Relaxed crystal structures

Hf3NbFe4Sn4 (P-43m), relaxed in r2SCAN:
{"group": "P-43m", "cell": {"a": 6.174}, "sites": [["Nb", "1a", 0, 0, 0], ["Hf", "3c", 0, 0.5, 0.5], ["Sn", "1b", 0.5, 0.5, 0.5], ["Sn", "3d", 0.5, 0, 0], ["Fe", "4e", 0.2439, 0.2439, 0.2439]]}

Hf3TaFe4Sn4 (P-43m), relaxed in r2SCAN:
{"group": "P-43m", "cell": {"a": 6.165}, "sites": [["Ta", "1a", 0, 0, 0], ["Hf", "3c", 0, 0.5, 0.5], ["Sn", "1b", 0.5, 0.5, 0.5], ["Sn", "3d", 0.5, 0, 0], ["Fe", "4e", 0.2433, 0.2433, 0.2433]]}

Hf4Fe4Sn3Sb (P-43m), relaxed in r2SCAN:
{"group": "P-43m", "cell": {"a": 6.195}, "sites": [["Sb", "1a", 0, 0, 0], ["Sn", "3c", 0, 0.5, 0.5], ["Hf", "1b", 0.5, 0.5, 0.5], ["Hf", "3d", 0.5, 0, 0], ["Fe", "4e", 0.2482, 0.2482, 0.2482]]}

HfFeSn (P63mc), relaxed in r2SCAN:
{"group": "P6_3mc", "cell": {"a": 4.441, "c": 6.552}, "sites": [["Hf", "2a", 0, 0, 0], ["Sn", "2b", "1/3", "2/3", 0.26], ["Fe", "2b", "1/3", "2/3", 0.6726]]}
